Relaxed surfaces of MgBe2P2 (P-3m1)

Miller indices refer to the conventional cell with roughly a = 3.6 Å, c = 6.2 Å. A slab's termination, or an adsorbate's site, needn't be the most stable one. Unless it was free, the lattice is the bulk crystal's, which may come from another functional.

A (10-11) slab (6 Be, 3 Mg and 6 P atoms), relaxed in r2SCAN:
15
Lattice="3.6445 0 0 1.8222 6.9601 0 0 0 21.5936" pbc="T T F"
Be 1.822 1.582 7.558
P 3.644 0.517 7.724
P 1.822 3.595 8.11
Mg 3.644 5.498 8.087
Be 3.644 2.555 8.836
Be 3.644 0.181 9.95
P 3.644 6.069 10.599
Mg 1.822 4.098 10.797
P 3.645 2.126 10.994
Be 1.822 1.054 11.644
Be 3.645 5.64 12.758
Mg 3.645 2.697 13.507
P 1.822 4.6 13.484
P 1.823 0.718 13.869
Be 1.823 6.613 14.036

A (10-11) slab with O added as an adsorbate (12 Be, 6 Mg, 1 O and 12 P atoms), relaxed in r2SCAN with the first 18 atoms held:
31
Lattice="1.8222 6.9601 0 -7.2889 0 0 0 0 21.5936" pbc="T T F"
Be -5.467 1.582 6.308
Be -1.823 1.582 6.308
P -3.645 0.517 6.474
P 0 0.517 6.474
Mg -3.645 5.498 6.837
Mg 0 5.498 6.837
P -5.467 3.595 6.86
P -1.822 3.595 6.86
Be -3.645 2.555 7.586
Be 0 2.555 7.586
Be -3.645 0.181 8.7
Be 0 0.181 8.7
P -3.645 6.069 9.349
P 0 6.069 9.349
Mg -5.467 4.098 9.547
Mg -1.822 4.098 9.547
P -3.644 2.126 9.744
P 0 2.126 9.744
Be -1.79 1.037 10.358
Be -5.502 1.069 10.393
Be 0.071 5.649 11.502
Be -3.691 5.709 11.499
P -5.396 4.484 12.23
Mg -0.049 2.84 12.265
P -1.841 4.782 12.305
Mg -3.465 2.682 12.379
P -1.501 0.683 12.527
P -5.756 0.846 12.59
Be -5.378 6.381 12.943
Be -1.488 6.767 12.992
O -4.231 1.001 13.272

A (10-11) slab with O added as an adsorbate (12 Be, 6 Mg, 1 O and 12 P atoms), relaxed in r2SCAN with the first 18 atoms held:
31
Lattice="1.8222 6.9601 0 -7.2889 0 0 0 0 21.5936" pbc="T T F"
Be -5.467 1.582 6.308
Be -1.823 1.582 6.308
P -3.645 0.517 6.474
P 0 0.517 6.474
Mg -3.645 5.498 6.837
Mg 0 5.498 6.837
P -5.467 3.595 6.86
P -1.822 3.595 6.86
Be -3.645 2.555 7.586
Be 0 2.555 7.586
Be -3.645 0.181 8.7
Be 0 0.181 8.7
P -3.645 6.069 9.349
P 0 6.069 9.349
Mg -5.467 4.098 9.547
Mg -1.822 4.098 9.547
P -3.644 2.126 9.744
P 0 2.126 9.744
Be -5.497 1.071 10.4
Be -1.855 1.053 10.399
Be -0.045 5.521 11.438
O -1.155 4.357 11.547
Be -3.868 5.777 11.552
Mg -0.13 2.728 12.204
Mg -3.875 2.666 12.331
P -5.579 4.65 12.287
P -2.036 0.682 12.581
P -5.711 0.833 12.665
P -2.395 4.696 12.711
Be 1.611 6.644 12.832
Be -2.108 6.731 12.967

A (10-11) slab with O added as an adsorbate (12 Be, 6 Mg, 1 O and 12 P atoms), relaxed in r2SCAN with the first 18 atoms held:
31
Lattice="1.8222 6.9601 0 -7.2889 0 0 0 0 21.5936" pbc="T T F"
Be -5.467 1.582 6.308
Be -1.823 1.582 6.308
P -3.645 0.517 6.474
P 0 0.517 6.474
Mg -3.645 5.498 6.837
Mg 0 5.498 6.837
P -5.467 3.595 6.86
P -1.822 3.595 6.86
Be -3.645 2.555 7.586
Be 0 2.555 7.586
Be -3.645 0.181 8.7
Be 0 0.181 8.7
P -3.645 6.069 9.349
P 0 6.069 9.349
Mg -5.467 4.098 9.547
Mg -1.822 4.098 9.547
P -3.644 2.126 9.744
P 0 2.126 9.744
Be -5.457 1.051 10.393
Be -1.831 1.078 10.402
Be -3.549 5.622 11.503
Be -0.083 5.672 11.496
P -5.478 4.768 11.98
P -1.79 4.505 12.29
Mg -3.758 2.611 12.402
Mg 0.082 2.611 12.378
P -5.421 0.597 12.606
P -1.874 0.743 12.649
Be -1.801 6.504 12.845
Be -5.49 6.732 12.764
O -5.501 3.501 13.029

A (10-11) slab with O added as an adsorbate (12 Be, 6 Mg, 1 O and 12 P atoms), relaxed in r2SCAN with the first 18 atoms held:
31
Lattice="1.8222 6.9601 0 -7.2889 0 0 0 0 21.5936" pbc="T T F"
Be -5.467 1.582 6.308
Be -1.823 1.582 6.308
P -3.645 0.517 6.474
P 0 0.517 6.474
Mg -3.645 5.498 6.837
Mg 0 5.498 6.837
P -5.467 3.595 6.86
P -1.822 3.595 6.86
Be -3.645 2.555 7.586
Be 0 2.555 7.586
Be -3.645 0.181 8.7
Be 0 0.181 8.7
P -3.645 6.069 9.349
P 0 6.069 9.349
Mg -5.467 4.098 9.547
Mg -1.822 4.098 9.547
P -3.644 2.126 9.744
P 0 2.126 9.744
Be -1.83 1.047 10.413
Be -5.458 1.054 10.419
Be -3.64 5.615 11.508
Be -0.016 5.61 11.506
P -5.472 4.571 12.222
Mg -3.67 2.648 12.277
Mg 0.008 2.618 12.304
P -1.828 4.56 12.363
P -5.466 0.674 12.606
P -1.829 0.666 12.595
Be -5.473 6.579 12.817
Be -1.822 6.688 13.251
O -1.825 5.293 13.849

A (10-11) slab (12 Be, 6 Mg and 12 P atoms), relaxed in r2SCAN with the first 18 atoms held:
30
Lattice="1.8222 6.9601 0 -7.2889 0 0 0 0 21.5936" pbc="T T F"
Be -5.467 1.582 6.308
Be -1.823 1.582 6.308
P -3.645 0.517 6.474
P 0 0.517 6.474
Mg -3.645 5.498 6.837
Mg 0 5.498 6.837
P -5.467 3.595 6.86
P -1.822 3.595 6.86
Be -3.645 2.555 7.586
Be 0 2.555 7.586
Be -3.645 0.181 8.7
Be 0 0.181 8.7
P -3.645 6.069 9.349
P 0 6.069 9.349
Mg -5.467 4.098 9.547
Mg -1.822 4.098 9.547
P -3.644 2.126 9.744
P 0 2.126 9.744
Be -5.468 1.055 10.396
Be -1.823 1.053 10.394
Be -3.667 5.633 11.506
Be -0.021 5.632 11.507
P -5.49 4.594 12.237
P -1.846 4.596 12.237
Mg -3.664 2.695 12.266
Mg -0.026 2.693 12.259
P -5.487 0.719 12.62
P -1.841 0.708 12.618
Be -5.483 6.607 12.784
Be -1.846 6.609 12.785

A (10-11) slab with S added as an adsorbate (12 Be, 6 Mg, 12 P and 1 S atoms), relaxed in r2SCAN with the first 18 atoms held:
31
Lattice="1.8222 6.9601 0 -7.2889 0 0 0 0 21.5936" pbc="T T F"
Be -5.467 1.582 6.308
Be -1.823 1.582 6.308
P -3.645 0.517 6.474
P 0 0.517 6.474
Mg -3.645 5.498 6.837
Mg 0 5.498 6.837
P -5.467 3.595 6.86
P -1.822 3.595 6.86
Be -3.645 2.555 7.586
Be 0 2.555 7.586
Be -3.645 0.181 8.7
Be 0 0.181 8.7
P -3.645 6.069 9.349
P 0 6.069 9.349
Mg -5.467 4.098 9.547
Mg -1.822 4.098 9.547
P -3.644 2.126 9.744
P 0 2.126 9.744
Be -5.474 1.091 10.404
Be -1.812 1.083 10.386
Be -3.734 5.742 11.506
Be 0.084 5.731 11.498
P -1.836 4.796 12
P -5.462 4.605 12.26
Mg -3.638 2.702 12.43
Mg -0.02 2.705 12.461
P -1.782 0.713 12.582
P -5.505 0.781 12.657
Be -1.827 6.784 12.714
Be -5.465 6.594 12.854
S -1.843 3.831 13.887

A (10-11) slab with S added as an adsorbate (12 Be, 6 Mg, 12 P and 1 S atoms), relaxed in r2SCAN with the first 18 atoms held:
31
Lattice="1.8222 6.9601 0 -7.2889 0 0 0 0 21.5936" pbc="T T F"
Be -5.467 1.582 6.308
Be -1.823 1.582 6.308
P -3.645 0.517 6.474
P 0 0.517 6.474
Mg -3.645 5.498 6.837
Mg 0 5.498 6.837
P -5.467 3.595 6.86
P -1.822 3.595 6.86
Be -3.645 2.555 7.586
Be 0 2.555 7.586
Be -3.645 0.181 8.7
Be 0 0.181 8.7
P -3.645 6.069 9.349
P 0 6.069 9.349
Mg -5.467 4.098 9.547
Mg -1.822 4.098 9.547
P -3.644 2.126 9.744
P 0 2.126 9.744
Be -5.47 1.067 10.419
Be -1.817 1.064 10.423
Be -3.637 5.737 11.517
Be -0.029 5.725 11.524
P -1.837 4.644 12.239
P -5.474 4.665 12.168
Mg -3.616 2.691 12.312
Mg -0.043 2.708 12.278
P -1.818 0.733 12.633
P -5.476 0.764 12.629
Be -1.833 6.661 12.855
Be -5.461 6.662 13.201
S -5.451 4.941 14.281

A (10-11) slab with S added as an adsorbate (12 Be, 6 Mg, 12 P and 1 S atoms), relaxed in r2SCAN with the first 18 atoms held:
31
Lattice="1.8222 6.9601 0 -7.2889 0 0 0 0 21.5936" pbc="T T F"
Be -5.467 1.582 6.308
Be -1.823 1.582 6.308
P -3.645 0.517 6.474
P 0 0.517 6.474
Mg -3.645 5.498 6.837
Mg 0 5.498 6.837
P -5.467 3.595 6.86
P -1.822 3.595 6.86
Be -3.645 2.555 7.586
Be 0 2.555 7.586
Be -3.645 0.181 8.7
Be 0 0.181 8.7
P -3.645 6.069 9.349
P 0 6.069 9.349
Mg -5.467 4.098 9.547
Mg -1.822 4.098 9.547
P -3.644 2.126 9.744
P 0 2.126 9.744
Be -1.782 1.105 10.317
Be -5.463 1.037 10.355
Be -3.697 5.591 11.489
Be -0.042 5.57 11.532
P -1.881 4.473 12.229
Mg -3.781 2.692 12.258
P -5.532 4.619 12.297
P -5.455 0.654 12.511
P -2.085 0.685 12.474
Mg 0.013 2.646 12.477
Be -1.952 6.448 12.778
Be -5.387 6.6 13.077
S -0.951 0.937 14.262

A (10-11) slab with S added as an adsorbate (12 Be, 6 Mg, 12 P and 1 S atoms), relaxed in r2SCAN with the first 18 atoms held:
31
Lattice="1.8222 6.9601 0 -7.2889 0 0 0 0 21.5936" pbc="T T F"
Be -5.467 1.582 6.308
Be -1.823 1.582 6.308
P -3.645 0.517 6.474
P 0 0.517 6.474
Mg -3.645 5.498 6.837
Mg 0 5.498 6.837
P -5.467 3.595 6.86
P -1.822 3.595 6.86
Be -3.645 2.555 7.586
Be 0 2.555 7.586
Be -3.645 0.181 8.7
Be 0 0.181 8.7
P -3.645 6.069 9.349
P 0 6.069 9.349
Mg -5.467 4.098 9.547
Mg -1.822 4.098 9.547
P -3.644 2.126 9.744
P 0 2.126 9.744
Be -5.466 1.136 10.371
Be -1.825 1.06 10.396
Be -3.636 5.255 11.382
Be 0.002 5.625 11.448
P -5.499 4.554 12.096
P -1.793 4.482 12.204
Mg 0.033 2.654 12.437
P -5.466 0.512 12.493
Mg -3.648 2.644 12.474
P -1.836 0.655 12.623
Be -5.504 6.505 12.681
Be -1.793 6.473 12.716
S -5.444 1.911 14.104

A (10-11) slab with S added as an adsorbate (12 Be, 6 Mg, 12 P and 1 S atoms), relaxed in r2SCAN with the first 18 atoms held:
31
Lattice="1.8222 6.9601 0 -7.2889 0 0 0 0 21.5936" pbc="T T F"
Be -5.467 1.582 6.308
Be -1.823 1.582 6.308
P -3.645 0.517 6.474
P 0 0.517 6.474
Mg -3.645 5.498 6.837
Mg 0 5.498 6.837
P -5.467 3.595 6.86
P -1.822 3.595 6.86
Be -3.645 2.555 7.586
Be 0 2.555 7.586
Be -3.645 0.181 8.7
Be 0 0.181 8.7
P -3.645 6.069 9.349
P 0 6.069 9.349
Mg -5.467 4.098 9.547
Mg -1.822 4.098 9.547
P -3.644 2.126 9.744
P 0 2.126 9.744
Be -5.462 1.078 10.091
Be -1.825 0.997 10.49
Be -3.672 5.705 11.488
Be 0.006 5.667 11.55
P -5.455 4.608 12.2
P -1.852 4.635 12.173
Mg -3.597 2.724 12.313
Mg -0.081 2.732 12.319
P -5.494 0.845 12.491
P -1.832 0.656 12.734
Be -5.366 6.541 13.107
Be -1.938 6.554 13.125
S -3.624 6.918 14.458

A (10-11) slab (12 Be, 6 Mg and 12 P atoms), relaxed in HSE06+D4 with the first 18 atoms held:
30
Lattice="1.8222 6.9601 0 -7.2889 0 0 0 0 21.5936" pbc="T T F"
Be -5.467 1.582 6.308
Be -1.823 1.582 6.308
P -3.645 0.517 6.474
P 0 0.517 6.474
Mg -3.645 5.498 6.837
Mg 0 5.498 6.837
P -5.467 3.595 6.86
P -1.822 3.595 6.86
Be -3.645 2.555 7.586
Be 0 2.555 7.586
Be -3.645 0.181 8.7
Be 0 0.181 8.7
P -3.645 6.069 9.349
P 0 6.069 9.349
Mg -5.467 4.098 9.547
Mg -1.822 4.098 9.547
P -3.644 2.126 9.744
P 0 2.126 9.744
Be -5.468 1.071 10.397
Be -1.824 1.071 10.397
Be -3.645 5.624 11.482
Be -0.001 5.624 11.482
Mg -3.647 2.723 12.247
Mg -0.002 2.723 12.247
P -5.471 4.614 12.205
P -1.827 4.614 12.205
P -5.466 0.727 12.598
P -1.822 0.727 12.598
Be -5.468 6.633 12.738
Be -1.824 6.633 12.738

A (10-11) slab with O added as an adsorbate (12 Be, 6 Mg, 1 O and 12 P atoms), relaxed in HSE06+D4 with the first 18 atoms held:
31
Lattice="1.8222 6.9601 0 -7.2889 0 0 0 0 21.5936" pbc="T T F"
Be -5.467 1.582 6.308
Be -1.823 1.582 6.308
P -3.645 0.517 6.474
P 0 0.517 6.474
Mg -3.645 5.498 6.837
Mg 0 5.498 6.837
P -5.467 3.595 6.86
P -1.822 3.595 6.86
Be -3.645 2.555 7.586
Be 0 2.555 7.586
Be -3.645 0.181 8.7
Be 0 0.181 8.7
P -3.645 6.069 9.349
P 0 6.069 9.349
Mg -5.467 4.098 9.547
Mg -1.822 4.098 9.547
P -3.644 2.126 9.744
P 0 2.126 9.744
Be -5.466 1.065 10.389
Be -1.828 1.091 10.4
Be -3.544 5.595 11.483
Be -0.076 5.677 11.469
P -5.476 4.773 11.955
P -1.786 4.509 12.254
Mg -3.753 2.626 12.388
Mg 0.065 2.629 12.363
P -5.419 0.595 12.569
P -1.873 0.742 12.625
Be -5.488 6.743 12.719
Be -1.803 6.51 12.796
O -5.508 3.508 12.993

A (10-11) slab with O added as an adsorbate (12 Be, 6 Mg, 1 O and 12 P atoms), relaxed in HSE06+D4 with the first 18 atoms held:
31
Lattice="1.8222 6.9601 0 -7.2889 0 0 0 0 21.5936" pbc="T T F"
Be -5.467 1.582 6.308
Be -1.823 1.582 6.308
P -3.645 0.517 6.474
P 0 0.517 6.474
Mg -3.645 5.498 6.837
Mg 0 5.498 6.837
P -5.467 3.595 6.86
P -1.822 3.595 6.86
Be -3.645 2.555 7.586
Be 0 2.555 7.586
Be -3.645 0.181 8.7
Be 0 0.181 8.7
P -3.645 6.069 9.349
P 0 6.069 9.349
Mg -5.467 4.098 9.547
Mg -1.822 4.098 9.547
P -3.644 2.126 9.744
P 0 2.126 9.744
Be -1.786 1.044 10.354
Be -5.507 1.075 10.369
Be 0.068 5.618 11.485
Be -3.69 5.71 11.471
P -5.398 4.485 12.193
Mg -0.05 2.843 12.256
P -1.849 4.783 12.266
Mg -3.485 2.697 12.358
P -1.502 0.669 12.498
P -5.757 0.847 12.542
Be -5.377 6.383 12.894
Be -1.501 6.774 12.93
O -4.239 1.006 13.217

A (10-11) slab with S added as an adsorbate (12 Be, 6 Mg, 12 P and 1 S atoms), relaxed in HSE06+D4 with the first 18 atoms held:
31
Lattice="1.8222 6.9601 0 -7.2889 0 0 0 0 21.5936" pbc="T T F"
Be -5.467 1.582 6.308
Be -1.823 1.582 6.308
P -3.645 0.517 6.474
P 0 0.517 6.474
Mg -3.645 5.498 6.837
Mg 0 5.498 6.837
P -5.467 3.595 6.86
P -1.822 3.595 6.86
Be -3.645 2.555 7.586
Be 0 2.555 7.586
Be -3.645 0.181 8.7
Be 0 0.181 8.7
P -3.645 6.069 9.349
P 0 6.069 9.349
Mg -5.467 4.098 9.547
Mg -1.822 4.098 9.547
P -3.644 2.126 9.744
P 0 2.126 9.744
Be -5.471 1.079 10.405
Be -1.821 1.076 10.409
Be -3.629 5.722 11.497
Be -0.023 5.688 11.508
P -5.465 4.673 12.144
P -1.837 4.647 12.22
Mg -3.622 2.718 12.326
Mg -0.029 2.738 12.289
P -1.812 0.729 12.596
P -5.468 0.763 12.598
Be -1.825 6.672 12.814
Be -5.458 6.68 13.153
S -5.452 4.967 14.244
